Relaxed structures from a DFT study of N on O's site in amorphous In-Ga-Zn oxide (In:Ga:Zn = 1:1:2)

They can include metastable forms and reference structures, such as a clean host or a free molecule. Learned potentials proposed many of the starting structures, and made any amorphous part.

A periodic cell (Ga18In18NO89Zn36, charge +1), relaxed in r2SCAN:
162
Lattice="12.801 0 0 0 12.801 0 0 0 12.801" pbc="T T T"
O 2.003 3.594 0.14
O 10.534 6.317 0.086
In 4.082 8.527 0.093
Zn 1.393 7.293 0.244
O 3.694 0.593 0.332
O 8.924 11.588 0.449
O 8.811 2.073 0.537
Zn 3.498 4.753 0.563
O 10.314 8.956 0.596
O 6.083 2.523 0.699
O 5.406 10.209 0.671
O 2.177 9.167 0.781
Zn 0.56 2.522 0.904
Zn 5.557 0.646 0.952
O 7.567 4.982 0.951
Zn 11.746 5.281 1.163
O 11.197 0.384 1.253
O 0.19 11.075 1.343
Ga 7.635 3.211 1.491
O 11.814 3.479 1.456
O 0.393 6.473 1.581
Zn 9.58 7.425 1.619
O 7.642 7.804 1.71
Zn 11.323 10.051 1.72
Ga 2.762 0.434 1.881
O 1.068 1.013 2.027
In 10.401 2.123 1.995
O 4.834 7.799 1.963
O 4.669 4.643 2.145
Zn 6.343 9.462 2.198
In 6.265 6.15 2.29
Zn 8.897 11.632 2.332
O 2.993 11.518 2.5
Ga 12.454 12.612 2.541
In 1.547 10.025 2.715
O 8.936 3.314 2.841
N 5.246 0.356 2.935
O 10.651 6.378 2.882
O 4.08 1.38 3.025
Ga 12.397 7.081 3.112
O 12.437 8.946 3.063
O 7.716 10.393 3.206
O 10.707 11.36 3.179
Ga 4.58 3.256 3.345
O 8.347 0.42 3.465
O 11.465 1.187 3.715
Ga 4.209 8.302 3.655
Ga 4.331 11.571 3.79
O 7.573 5.574 3.941
O 5.13 9.909 3.858
O 6.275 2.798 3.981
O 0.519 11.625 4.009
Ga 6.686 0.961 4.094
In 9.665 4.857 4.061
O 2.466 8.647 4.058
O 5.045 6.851 4.384
O 11.626 3.979 4.602
O 0.374 6.466 4.624
In 10.013 0.08 4.747
O 3.531 3.917 4.739
In 11.818 10.211 4.713
Ga 8.138 9.818 4.811
Ga 12.335 2.323 4.892
O 9.912 9.211 4.87
O 1.292 1.771 5.061
Zn 7.039 4.012 5.271
Zn 6.742 6.72 5.268
O 3.413 12.077 5.296
Zn 1.551 12.586 5.422
Zn 4.234 5.526 5.593
O 6.178 0.327 5.785
O 10.163 6.199 5.796
In 1.514 7.746 5.77
O 7.688 8.252 5.823
Ga 2.431 2.959 5.888
O 8.841 3.719 5.856
In 12.274 5.29 6.109
Ga 9.59 7.866 6.053
O 10.997 11.586 6.097
O 0.146 9.244 6.162
O 8.941 0.687 6.39
O 11.593 1.772 6.506
O 6.062 5.283 6.498
O 7.933 10.733 6.506
Zn 4.336 0.309 6.583
O 3.09 6.651 6.668
O 1.214 3.976 6.897
Ga 7.48 12.564 6.923
O 3.66 2.155 6.986
Zn 9.752 2.366 6.965
Zn 9.422 4.996 7.198
Zn 9.856 10.525 7.305
O 0.377 6.694 7.442
Zn 6.851 9.304 7.419
O 1 12.254 7.394
Zn 11.84 0 7.469
Zn 0.866 10.374 7.529
O 11.209 4.392 7.732
O 10.061 8.557 7.697
Zn 12.612 2.859 7.957
Zn 3.738 7.869 8.004
Zn 1.86 5.423 8.132
Zn 6.574 5.972 8.242
Zn 11.923 7.91 8.224
O 2.441 9.425 8.223
O 5.111 9.319 8.288
O 4.333 12.673 8.46
O 8.4 5.443 8.709
O 7.299 7.955 8.726
O 7.453 12.526 8.742
O 10.479 11.606 8.782
O 9.499 2.17 8.903
O 12.345 1.123 9.042
In 3.817 2.272 9.007
O 12.661 9.53 9.09
In 3.747 10.783 9.249
Zn 9.219 0.246 9.342
Zn 1.137 0.064 9.395
O 2.539 6.756 9.408
Zn 8.568 3.675 9.634
O 2.899 4.138 9.625
Zn 11.466 5.11 9.603
O 5.212 6.313 9.609
In 9.14 7.523 9.562
Zn 5.902 0.176 9.743
O 0.006 3.749 9.788
O 11.152 6.941 9.844
In 1.65 8.516 10.002
Ga 11.308 10.459 9.971
O 2.428 1.323 10.234
In 5.772 8.43 10.163
O 5.427 1.992 10.288
In 11.186 2.257 10.457
Ga 3.621 5.671 10.57
O 10.071 9.243 10.636
O 1.991 11.431 10.62
O 10.192 4.084 10.819
O 3.68 9.066 10.776
O 4.926 11.641 10.835
In 1.498 3.055 11.032
O 7.358 4.008 11.11
O 9.879 0.582 11.179
Zn 6.341 5.756 11.287
O 8.172 6.813 11.319
O 7.272 9.732 11.38
O 12.033 11.244 11.442
Zn 3.298 12.76 11.427
Ga 5.861 3.055 11.725
O 0.389 8.395 11.681
O 4.737 4.544 11.763
Zn 11.232 7.84 11.776
O 12.69 1.765 11.892
O 5.693 7.472 12.049
Zn 9.223 10.082 12.149
Ga 6.189 11.079 12.086
In 9.018 5.082 12.201
O 6.783 0.046 12.281
Zn 11.652 0.106 12.254
O 2.987 6.457 12.275
In 0.969 10.44 12.284
Ga 8.596 0.447 12.515
Zn 7.427 8.112 12.634

A periodic cell (Ga18In18NO89Zn36, charge +1), relaxed in HSE06:
162
Lattice="12.801 0 0 0 12.801 0 0 0 12.801" pbc="T T T"
O 2.002 3.588 0.121
O 10.525 6.304 0.079
In 4.088 8.527 0.093
Zn 1.401 7.303 0.246
O 3.698 0.587 0.34
O 8.834 2.05 0.548
O 8.973 11.588 0.463
Zn 3.501 4.739 0.556
O 10.318 8.948 0.598
O 6.112 2.519 0.68
O 5.413 10.185 0.661
O 2.187 9.176 0.771
Zn 0.563 2.522 0.9
O 7.584 4.974 0.939
Zn 5.559 0.654 0.96
Zn 11.744 5.285 1.168
O 11.225 0.397 1.262
O 0.197 11.072 1.336
Ga 7.663 3.205 1.464
O 11.823 3.482 1.463
O 0.38 6.491 1.575
Zn 9.576 7.413 1.608
O 7.632 7.778 1.698
Zn 11.318 10.063 1.722
Ga 2.77 0.436 1.884
O 1.081 1.019 2.029
In 10.421 2.129 1.992
O 4.836 7.779 1.954
O 4.679 4.626 2.151
Zn 6.333 9.446 2.204
In 6.27 6.132 2.279
Zn 8.867 11.617 2.345
O 2.978 11.524 2.509
Ga 12.472 12.621 2.538
In 1.542 10.026 2.701
O 8.947 3.31 2.831
O 10.646 6.37 2.88
N 5.221 0.372 2.952
O 4.089 1.38 3.025
Ga 12.384 7.09 3.104
O 12.432 8.953 3.065
O 7.719 10.347 3.217
O 10.689 11.355 3.185
Ga 4.58 3.258 3.37
O 8.319 0.39 3.488
Ga 4.201 8.298 3.635
O 11.455 1.192 3.722
O 5.103 9.911 3.84
Ga 4.316 11.575 3.793
O 7.567 5.564 3.929
O 6.254 2.784 4.028
O 2.456 8.636 4.02
O 0.512 11.632 3.995
Ga 6.667 0.952 4.112
In 9.66 4.849 4.059
O 5.038 6.864 4.381
O 11.618 3.98 4.612
O 0.357 6.467 4.612
In 10.01 0.072 4.729
In 11.822 10.224 4.705
O 3.53 3.918 4.757
Ga 8.152 9.81 4.827
Ga 12.324 2.325 4.898
O 9.925 9.221 4.905
O 1.282 1.784 5.075
Zn 6.741 6.722 5.245
Zn 7.038 4.016 5.285
O 3.408 12.089 5.298
Zn 1.546 12.59 5.421
Zn 4.228 5.548 5.594
In 1.498 7.748 5.731
O 6.175 0.317 5.802
O 10.156 6.2 5.782
O 7.697 8.243 5.825
Ga 2.424 2.964 5.901
O 8.842 3.722 5.857
In 12.269 5.294 6.101
Ga 9.593 7.862 6.062
O 0.194 9.278 6.119
O 11 11.595 6.083
O 8.943 0.674 6.368
O 11.592 1.784 6.511
O 6.06 5.302 6.495
O 7.935 10.725 6.512
Zn 4.332 0.308 6.599
O 3.071 6.687 6.649
O 1.212 3.991 6.897
Ga 7.491 12.557 6.918
O 3.639 2.156 7.014
Zn 9.741 2.35 6.955
Zn 9.434 4.998 7.19
Zn 9.877 10.522 7.294
O 0.361 6.71 7.414
Zn 6.855 9.296 7.425
O 0.99 12.248 7.399
Zn 11.844 0.011 7.466
Zn 0.874 10.363 7.535
O 11.218 4.415 7.731
O 10.062 8.547 7.703
Zn 12.602 2.875 7.961
Zn 3.716 7.894 7.993
Zn 1.845 5.458 8.115
Zn 6.58 5.968 8.244
Zn 11.917 7.892 8.257
O 5.115 9.312 8.302
O 2.45 9.45 8.259
O 4.319 12.646 8.467
O 8.406 5.44 8.7
O 7.303 7.957 8.741
O 7.459 12.542 8.733
O 10.491 11.598 8.779
O 9.507 2.169 8.899
O 12.349 1.134 9.046
In 3.811 2.312 9.021
O 12.666 9.517 9.093
Zn 9.229 0.243 9.34
In 3.761 10.778 9.276
Zn 1.153 0.077 9.382
O 2.536 6.77 9.406
Zn 8.572 3.673 9.63
O 2.889 4.15 9.637
Zn 11.444 5.098 9.614
O 5.21 6.305 9.608
In 9.136 7.533 9.571
Zn 5.889 0.18 9.711
O 12.797 3.75 9.802
O 11.131 6.932 9.858
In 1.668 8.526 10.015
Ga 11.319 10.455 9.97
O 2.434 1.342 10.23
In 5.768 8.415 10.158
O 5.424 2.001 10.274
In 11.187 2.251 10.454
Ga 3.614 5.678 10.57
O 10.078 9.246 10.632
O 2.002 11.437 10.645
O 10.184 4.065 10.83
O 3.691 9.066 10.783
O 4.942 11.65 10.838
In 1.484 3.054 11.028
O 7.357 4.006 11.104
O 9.878 0.584 11.18
Zn 6.333 5.749 11.276
O 8.166 6.809 11.31
O 7.277 9.725 11.391
O 12.044 11.243 11.436
Zn 3.308 12.776 11.424
Ga 5.865 3.056 11.716
O 0.403 8.406 11.675
O 4.737 4.537 11.757
Zn 11.233 7.845 11.784
O 12.682 1.77 11.884
O 5.678 7.468 12.031
Ga 6.19 11.069 12.086
In 9.013 5.093 12.18
Zn 9.228 10.078 12.152
O 6.803 0.015 12.326
Zn 11.649 0.104 12.254
O 2.987 6.453 12.27
In 0.971 10.444 12.282
Ga 8.61 0.432 12.526
Zn 7.406 8.098 12.627

A periodic cell (Ga18In18O90Zn36), relaxed in r2SCAN:
162
Lattice="12.801 0 0 0 12.801 0 0 0 12.801" pbc="T T T"
O 1.934 3.644 0.13
O 10.496 6.301 0.111
In 4.085 8.54 0.102
Zn 1.388 7.321 0.264
O 3.66 0.577 0.357
O 8.802 11.57 0.453
O 8.684 2.05 0.65
Zn 3.458 4.776 0.561
O 10.318 8.952 0.614
O 5.993 2.514 0.739
O 5.417 10.201 0.659
O 2.182 9.198 0.791
Zn 0.512 2.538 0.903
Zn 5.466 0.653 1.046
O 7.507 4.936 1.004
Zn 11.73 5.276 1.181
O 11.067 0.33 1.268
O 11.737 3.464 1.432
O 0.173 11.055 1.362
O 0.38 6.47 1.581
Zn 9.562 7.422 1.63
Ga 7.503 3.188 1.67
O 7.634 7.806 1.702
Zn 11.348 9.994 1.764
Ga 2.727 0.602 1.95
O 0.948 0.955 1.909
In 10.335 2.099 2.024
O 4.812 7.823 1.97
O 4.624 4.759 2.131
Zn 6.37 9.557 2.212
In 6.238 6.189 2.285
Zn 8.961 11.67 2.335
O 3.029 11.628 2.51
Ga 12.403 12.589 2.528
In 1.609 10.101 2.727
O 8.954 3.356 2.882
O 10.66 6.41 2.907
O 5.727 12.665 2.85
O 3.607 1.769 3
Ga 12.417 7.089 3.125
O 12.488 8.947 3.09
Ga 4.446 3.303 3.244
O 7.848 10.336 3.187
O 10.765 11.35 3.209
O 8.49 0.467 3.473
O 11.489 1.195 3.714
O 6.309 2.755 3.679
Ga 4.237 8.334 3.669
Ga 4.42 11.614 3.728
O 7.574 5.569 3.924
O 5.176 9.919 3.86
Ga 6.744 0.9 3.981
O 0.555 11.637 4.024
In 9.689 4.878 4.074
O 2.49 8.685 4.073
O 5.088 6.903 4.413
O 11.646 3.993 4.612
O 0.389 6.468 4.639
In 11.873 10.212 4.737
In 10.081 0.089 4.798
O 3.607 3.998 4.797
Ga 8.18 9.81 4.823
Ga 12.353 2.334 4.89
O 9.963 9.225 4.936
O 1.299 1.788 5.097
Zn 7.036 3.953 5.113
Zn 6.793 6.705 5.277
O 3.51 12.12 5.253
Zn 1.638 12.612 5.388
Zn 4.289 5.576 5.63
O 6.231 0.424 5.727
O 8.809 3.701 5.845
O 10.161 6.193 5.82
In 1.537 7.754 5.771
O 7.723 8.249 5.84
Ga 2.469 2.997 5.851
In 12.281 5.293 6.131
Ga 9.617 7.868 6.096
O 11.047 11.575 6.135
O 0.173 9.239 6.194
O 8.999 0.644 6.453
O 11.584 1.776 6.495
O 6.122 5.25 6.475
O 7.929 10.743 6.504
Zn 4.382 0.367 6.558
O 3.104 6.677 6.689
O 1.221 3.984 6.894
Ga 7.476 12.586 6.902
O 3.666 2.18 6.987
Zn 9.743 2.37 6.972
Zn 9.385 4.972 7.193
Zn 9.86 10.535 7.32
Zn 6.863 9.301 7.424
O 1.038 12.266 7.391
Zn 11.871 0.01 7.47
O 0.376 6.696 7.457
Zn 0.87 10.39 7.55
O 11.185 4.385 7.736
O 10.069 8.558 7.742
Zn 12.617 2.865 7.95
Zn 3.739 7.886 8.03
Zn 1.864 5.429 8.137
Zn 6.57 5.954 8.233
O 2.446 9.445 8.245
Zn 11.934 7.906 8.264
O 5.121 9.331 8.291
O 4.349 12.696 8.437
O 8.397 5.434 8.724
O 7.301 7.947 8.734
O 7.424 12.552 8.723
O 10.453 11.602 8.816
O 9.483 2.177 8.914
O 12.343 1.123 9.037
In 3.803 2.278 9.009
O 12.659 9.542 9.112
In 3.76 10.809 9.236
Zn 1.14 0.066 9.396
Zn 9.189 0.247 9.354
O 2.531 6.774 9.418
O 2.872 4.148 9.624
Zn 11.425 5.095 9.618
O 5.205 6.31 9.599
In 9.13 7.502 9.597
Zn 8.545 3.674 9.669
Zn 5.896 0.202 9.769
O 12.778 3.742 9.787
O 11.149 6.931 9.872
In 1.663 8.541 10.034
Ga 11.294 10.456 9.994
O 2.421 1.326 10.245
In 5.772 8.435 10.169
O 5.412 2.018 10.29
In 11.158 2.253 10.452
Ga 3.606 5.677 10.573
O 1.98 11.431 10.623
O 10.064 9.232 10.667
O 3.688 9.076 10.781
O 4.912 11.644 10.828
O 10.162 4.078 10.857
In 1.471 3.051 11.032
O 7.329 3.992 11.142
O 9.816 0.608 11.21
Zn 6.322 5.743 11.289
O 8.161 6.781 11.348
O 7.253 9.732 11.368
O 12.011 11.264 11.458
Zn 3.284 12.749 11.461
O 0.377 8.415 11.701
Ga 5.828 3.04 11.769
O 4.705 4.543 11.762
Zn 11.221 7.826 11.806
O 12.648 1.761 11.885
O 5.679 7.46 12.048
Ga 6.191 11.105 12.091
Zn 9.22 10.086 12.175
O 6.722 0.086 12.256
Zn 11.598 0.121 12.279
In 8.97 5.031 12.278
O 2.967 6.482 12.269
In 0.954 10.468 12.301
Ga 8.524 0.463 12.548
Zn 7.408 8.118 12.632

A periodic cell (Ga18In18NO89Zn36, net moment 1 μB), relaxed in r2SCAN:
162
Lattice="12.801 0 0 0 12.801 0 0 0 12.801" pbc="T T T"
O 1.946 3.629 0.124
O 10.498 6.303 0.107
In 4.079 8.526 0.085
O 3.667 0.575 0.335
Zn 1.384 7.305 0.25
O 8.802 11.575 0.457
O 8.693 2.035 0.644
Zn 3.465 4.768 0.55
O 10.31 8.954 0.61
O 5.424 10.181 0.649
O 6.009 2.511 0.707
O 2.177 9.18 0.78
Zn 0.522 2.524 0.897
Zn 5.5 0.637 1.001
O 7.508 4.939 0.993
Zn 11.728 5.264 1.172
O 11.098 0.331 1.267
O 11.746 3.452 1.424
O 0.175 11.053 1.354
Ga 7.512 3.185 1.646
O 0.38 6.457 1.572
Zn 9.562 7.422 1.627
O 7.629 7.815 1.707
Zn 11.339 10.007 1.752
Ga 2.758 0.56 1.937
O 0.987 0.965 1.933
O 4.798 7.788 1.946
In 10.341 2.089 2.025
O 4.624 4.722 2.122
Zn 6.368 9.525 2.208
In 6.234 6.169 2.284
Zn 8.966 11.69 2.34
O 3.005 11.589 2.512
Ga 12.428 12.591 2.529
In 1.591 10.071 2.72
N 5.673 12.732 2.831
O 8.961 3.363 2.858
O 10.66 6.401 2.897
O 3.748 1.655 3.005
Ga 12.416 7.078 3.114
O 12.476 8.937 3.076
Ga 4.475 3.27 3.246
O 7.786 10.412 3.202
O 10.759 11.345 3.203
O 8.513 0.486 3.497
Ga 4.217 8.293 3.644
O 11.503 1.188 3.709
O 6.328 2.791 3.7
Ga 4.408 11.575 3.731
O 5.158 9.871 3.849
O 7.585 5.583 3.924
Ga 6.76 0.931 4.006
O 0.548 11.624 4.023
In 9.688 4.874 4.067
O 2.475 8.65 4.056
O 5.078 6.862 4.381
O 11.646 3.982 4.605
O 0.384 6.457 4.63
In 11.862 10.198 4.726
In 10.1 0.089 4.811
O 3.593 3.969 4.771
Ga 8.163 9.83 4.814
Ga 12.366 2.327 4.883
O 9.939 9.219 4.899
O 1.312 1.772 5.075
Zn 7.041 3.972 5.128
Zn 6.777 6.716 5.265
O 3.509 12.073 5.272
Zn 1.641 12.59 5.388
Zn 4.279 5.548 5.612
O 6.258 0.491 5.774
O 8.819 3.698 5.842
O 10.159 6.197 5.813
In 1.533 7.738 5.768
O 7.706 8.261 5.825
Ga 2.467 2.979 5.851
In 12.277 5.284 6.122
Ga 9.602 7.872 6.074
O 11.052 11.555 6.133
O 0.163 9.221 6.183
Zn 4.398 0.353 6.545
O 9.034 0.627 6.486
O 11.596 1.765 6.485
O 6.115 5.257 6.468
O 7.926 10.752 6.503
O 3.107 6.66 6.676
O 1.219 3.97 6.885
Ga 7.489 12.6 6.924
O 3.667 2.165 6.976
Zn 9.757 2.374 6.972
Zn 9.388 4.977 7.186
Zn 9.852 10.537 7.32
O 0.375 6.683 7.45
Zn 6.859 9.308 7.416
O 1.034 12.254 7.389
Zn 11.868 -0.001 7.471
Zn 0.866 10.378 7.535
O 11.185 4.376 7.729
O 10.063 8.559 7.72
Zn 12.619 2.856 7.947
Zn 3.739 7.868 8.023
Zn 1.862 5.412 8.132
Zn 6.571 5.957 8.224
Zn 11.929 7.903 8.241
O 2.444 9.431 8.228
O 5.117 9.324 8.28
O 4.36 12.692 8.434
O 8.397 5.436 8.715
O 7.301 7.95 8.723
O 7.436 12.537 8.744
O 10.463 11.6 8.811
O 9.493 2.179 8.915
O 12.344 1.121 9.034
In 3.809 2.254 8.996
O 12.657 9.532 9.1
In 3.756 10.803 9.216
Zn 1.137 0.057 9.389
Zn 9.203 0.247 9.353
O 2.525 6.762 9.407
O 2.878 4.135 9.611
Zn 11.432 5.094 9.609
O 5.201 6.313 9.583
In 9.129 7.506 9.585
Zn 8.554 3.677 9.659
Zn 5.907 0.191 9.79
O 12.785 3.741 9.783
O 11.146 6.93 9.854
In 1.659 8.533 10.02
Ga 11.298 10.449 9.988
O 2.422 1.314 10.234
In 5.77 8.436 10.157
O 5.421 2.019 10.273
In 11.167 2.254 10.454
Ga 3.606 5.668 10.559
O 1.974 11.417 10.61
O 10.064 9.231 10.662
O 3.682 9.063 10.768
O 4.902 11.622 10.823
O 10.17 4.081 10.853
In 1.482 3.042 11.024
O 7.336 4 11.127
O 9.835 0.604 11.207
Zn 6.325 5.747 11.273
O 8.165 6.786 11.34
O 7.26 9.726 11.36
O 12.013 11.253 11.454
Zn 3.274 12.732 11.45
Ga 5.833 3.045 11.746
O 4.71 4.546 11.747
O 0.374 8.403 11.689
Zn 11.218 7.824 11.796
O 12.662 1.753 11.88
O 5.682 7.458 12.033
Ga 6.188 11.09 12.078
O 6.737 0.076 12.186
Zn 9.215 10.087 12.171
Zn 11.609 0.113 12.273
In 8.973 5.037 12.266
O 2.966 6.471 12.257
In 0.955 10.454 12.294
Ga 8.529 0.458 12.529
Zn 7.407 8.114 12.63

A periodic cell (Ga18In18NO89Zn36, net moment 1 μB), relaxed in HSE06:
162
Lattice="12.801 0 0 0 12.801 0 0 0 12.801" pbc="T T T"
O 1.95 3.626 0.107
O 10.508 6.296 0.091
In 4.088 8.527 0.089
O 3.678 0.571 0.345
Zn 1.397 7.312 0.254
O 8.859 11.579 0.469
O 8.772 2.036 0.588
Zn 3.479 4.748 0.554
O 10.308 8.945 0.609
O 5.434 10.159 0.644
O 6.072 2.513 0.682
O 2.189 9.188 0.771
Zn 0.534 2.525 0.897
Zn 5.506 0.655 1.018
O 7.555 4.962 0.951
Zn 11.729 5.268 1.175
O 11.131 0.346 1.268
O 0.179 11.043 1.345
Ga 7.601 3.198 1.52
O 11.77 3.459 1.452
O 0.37 6.476 1.568
Zn 9.558 7.407 1.615
O 7.62 7.787 1.703
Zn 11.328 10.018 1.751
Ga 2.766 0.564 1.942
O 0.997 0.961 1.929
O 4.803 7.764 1.937
In 10.374 2.096 2.014
O 4.652 4.694 2.134
Zn 6.351 9.499 2.221
In 6.242 6.143 2.278
Zn 8.918 11.676 2.362
O 2.988 11.591 2.522
Ga 12.44 12.594 2.523
In 1.583 10.071 2.707
O 8.944 3.334 2.833
O 10.648 6.378 2.889
N 5.652 12.74 2.862
O 3.74 1.677 2.989
Ga 12.395 7.082 3.105
O 12.46 8.939 3.077
O 7.776 10.366 3.218
O 10.737 11.343 3.201
Ga 4.476 3.27 3.303
O 8.468 0.457 3.527
Ga 4.202 8.28 3.623
O 11.486 1.188 3.715
Ga 4.385 11.57 3.742
O 5.121 9.864 3.837
O 6.251 2.765 3.877
O 7.575 5.564 3.916
O 2.458 8.631 4.014
O 0.536 11.627 4.005
Ga 6.727 0.936 4.056
In 9.664 4.852 4.059
O 5.065 6.867 4.378
O 11.622 3.978 4.612
O 0.36 6.455 4.617
In 11.86 10.209 4.714
In 10.085 0.079 4.791
O 3.556 3.988 4.794
Ga 8.173 9.819 4.83
Ga 12.347 2.327 4.887
O 9.946 9.226 4.927
O 1.292 1.784 5.089
Zn 7.019 3.975 5.189
Zn 6.769 6.716 5.241
O 3.491 12.078 5.278
Zn 1.626 12.595 5.383
Zn 4.264 5.571 5.619
In 1.513 7.736 5.726
O 6.243 0.435 5.811
O 8.818 3.702 5.846
O 10.148 6.196 5.791
O 7.711 8.248 5.826
Ga 2.449 2.984 5.868
In 12.266 5.286 6.108
Ga 9.601 7.864 6.076
O 0.207 9.255 6.141
O 11.053 11.565 6.11
O 9.029 0.614 6.468
O 11.59 1.774 6.491
O 6.101 5.29 6.482
O 7.935 10.734 6.514
Zn 4.383 0.342 6.568
O 3.083 6.702 6.661
O 1.208 3.985 6.889
Ga 7.501 12.577 6.932
O 3.639 2.162 7.002
Zn 9.745 2.357 6.961
Zn 9.401 4.984 7.177
Zn 9.878 10.529 7.304
O 0.356 6.695 7.42
Zn 6.859 9.299 7.422
O 1.022 12.248 7.397
Zn 11.872 0.009 7.464
Zn 0.88 10.366 7.538
O 11.193 4.396 7.723
O 10.066 8.546 7.718
Zn 12.609 2.87 7.949
Zn 3.718 7.897 8.015
Zn 1.843 5.446 8.12
Zn 6.579 5.964 8.238
Zn 11.925 7.889 8.266
O 5.121 9.32 8.299
O 2.455 9.458 8.268
O 4.34 12.668 8.451
O 8.406 5.439 8.706
O 7.306 7.956 8.739
O 7.448 12.537 8.748
O 10.487 11.591 8.798
O 9.5 2.176 8.909
O 12.35 1.134 9.036
In 3.801 2.29 9.009
O 12.667 9.518 9.101
Zn 9.222 0.239 9.341
In 3.769 10.799 9.252
Zn 1.156 0.071 9.378
O 2.52 6.773 9.408
Zn 8.558 3.676 9.643
O 2.874 4.147 9.623
Zn 11.419 5.089 9.607
O 5.199 6.311 9.592
In 9.132 7.528 9.585
Zn 5.896 0.189 9.757
O 12.782 3.747 9.791
O 11.129 6.926 9.863
In 1.676 8.54 10.032
Ga 11.317 10.45 9.984
O 2.425 1.337 10.233
In 5.771 8.427 10.159
O 5.421 2.022 10.256
In 11.169 2.249 10.446
Ga 3.602 5.675 10.564
O 1.989 11.428 10.639
O 10.076 9.241 10.653
O 10.17 4.066 10.844
O 3.692 9.064 10.779
O 4.921 11.633 10.832
In 1.469 3.049 11.021
O 7.339 4.006 11.11
O 9.852 0.59 11.191
Zn 6.318 5.745 11.272
O 8.162 6.803 11.322
O 7.266 9.725 11.376
O 12.033 11.252 11.447
Zn 3.288 12.755 11.45
Ga 5.843 3.048 11.724
O 4.715 4.536 11.745
O 0.394 8.414 11.684
Zn 11.224 7.837 11.797
O 12.653 1.769 11.873
O 5.672 7.459 12.02
Ga 6.193 11.087 12.086
O 6.764 0.054 12.235
In 8.989 5.076 12.207
Zn 9.22 10.083 12.171
Zn 11.62 0.114 12.267
O 2.972 6.463 12.257
In 0.963 10.456 12.294
Ga 8.559 0.439 12.522
Zn 7.387 8.107 12.632

A periodic cell (Ga18In18NO89Zn36, charge -1), relaxed in r2SCAN:
162
Lattice="12.801 0 0 0 12.801 0 0 0 12.801" pbc="T T T"
O 1.935 3.649 0.133
O 10.559 6.274 0.061
In 4.147 8.599 0.106
Zn 1.441 7.31 0.247
O 3.528 0.568 0.332
O 8.664 11.557 0.429
Zn 3.48 4.788 0.547
O 8.693 1.988 0.623
O 6.021 2.426 0.65
O 10.351 8.94 0.59
O 5.5 10.256 0.589
O 2.213 9.208 0.777
Zn 0.502 2.561 0.892
O 7.488 4.863 0.946
Zn 11.765 5.246 1.157
O 11.014 0.25 1.27
Zn 5.165 0.859 1.372
O 11.704 3.435 1.433
O 0.192 11.039 1.369
Ga 7.503 3.133 1.614
O 0.424 6.441 1.555
Zn 9.622 7.365 1.587
O 7.742 7.625 1.645
Zn 11.384 9.941 1.761
Ga 2.599 0.57 1.923
O 4.691 7.692 1.902
O 0.854 0.985 1.958
In 10.316 2.044 2.027
O 4.67 4.727 2.1
In 6.265 6.2 2.236
Zn 6.254 10.621 2.314
Zn 9.072 11.707 2.282
O 2.945 11.65 2.559
Ga 12.369 12.539 2.553
In 1.618 10.057 2.737
O 3.688 1.778 2.764
O 8.944 3.331 2.845
N 5.759 12.522 2.816
O 10.719 6.353 2.875
Ga 12.464 7.04 3.107
O 12.517 8.902 3.086
O 7.972 10.309 3.123
Ga 4.469 3.309 3.243
O 10.814 11.306 3.208
O 8.569 0.468 3.473
Ga 4.308 8.351 3.577
O 11.485 1.168 3.717
O 6.304 2.713 3.665
Ga 4.331 11.708 3.805
Ga 6.766 0.812 3.932
O 7.6 5.525 3.901
O 5.107 9.978 3.878
In 9.7 4.847 4.039
O 2.535 8.649 4.044
O 0.549 11.612 4.052
O 5.129 6.917 4.378
O 11.656 3.973 4.603
O 0.431 6.427 4.625
In 11.895 10.163 4.746
In 10.105 0.051 4.822
O 3.593 3.988 4.764
Ga 8.221 9.764 4.762
Ga 12.358 2.314 4.877
O 10 9.166 4.904
O 1.315 1.79 5.062
Zn 7.06 3.91 5.071
Zn 6.828 6.677 5.235
O 3.453 12.175 5.335
Zn 1.579 12.606 5.439
Zn 4.322 5.58 5.576
O 6.276 0.46 5.741
In 1.587 7.727 5.734
Ga 2.466 2.999 5.849
O 8.831 3.664 5.825
O 10.178 6.165 5.799
O 7.75 8.224 5.808
In 12.288 5.279 6.121
Ga 9.633 7.84 6.09
O 11.065 11.524 6.139
O 0.221 9.202 6.185
O 6.14 5.23 6.442
O 7.957 10.714 6.45
O 9.05 0.6 6.489
O 11.607 1.749 6.489
Zn 4.446 0.402 6.57
O 3.135 6.648 6.673
O 1.221 3.97 6.891
Ga 7.502 12.557 6.886
O 3.682 2.205 6.966
Zn 9.758 2.348 6.972
Zn 9.392 4.946 7.168
Zn 9.854 10.513 7.325
O 0.394 6.675 7.439
Zn 6.883 9.286 7.384
O 1.013 12.246 7.409
Zn 0.89 10.364 7.546
Zn 11.846 12.784 7.496
O 11.194 4.364 7.729
O 10.089 8.54 7.729
Zn 12.624 2.85 7.951
Zn 3.763 7.87 8.016
Zn 1.879 5.421 8.13
Zn 6.581 5.934 8.206
O 2.481 9.446 8.229
Zn 11.96 7.887 8.257
O 5.147 9.322 8.267
O 4.389 12.724 8.442
O 8.412 5.42 8.698
O 7.321 7.932 8.695
O 7.453 12.474 8.693
O 10.48 11.585 8.809
O 9.488 2.156 8.913
O 12.351 1.121 9.039
In 3.803 2.246 8.988
O 12.68 9.522 9.106
In 3.801 10.819 9.196
Zn 1.131 0.044 9.409
Zn 9.185 0.222 9.359
O 2.555 6.779 9.389
O 2.875 4.14 9.607
Zn 11.429 5.081 9.613
O 5.224 6.301 9.576
In 9.134 7.496 9.599
Zn 8.557 3.663 9.651
Zn 5.991 0.22 9.825
O 12.79 3.732 9.793
O 11.159 6.921 9.852
In 1.71 8.552 10.035
Ga 11.319 10.443 9.995
O 2.418 1.312 10.232
O 5.432 2.06 10.214
In 5.803 8.422 10.151
In 11.177 2.247 10.455
Ga 3.622 5.667 10.553
O 1.972 11.397 10.591
O 10.081 9.23 10.662
O 10.17 4.068 10.85
O 3.716 9.068 10.774
O 4.876 11.629 10.82
In 1.499 3.046 11.031
O 7.344 3.992 11.109
O 9.922 0.584 11.185
Zn 6.34 5.747 11.296
O 8.163 6.792 11.343
O 7.266 9.696 11.329
Zn 3.294 12.711 11.432
O 12.033 11.247 11.464
O 6.943 0.057 11.683
Ga 5.845 3.029 11.715
O 4.724 4.533 11.744
O 0.409 8.405 11.692
Zn 11.253 7.821 11.78
O 12.674 1.752 11.895
O 5.684 7.461 12.031
Ga 6.265 11.156 12.001
O 2.965 6.441 12.222
Zn 9.21 10.063 12.182
Zn 11.641 0.113 12.291
In 8.975 5.05 12.262
In 0.976 10.457 12.3
Ga 8.554 0.45 12.445
Zn 7.36 8.179 12.7
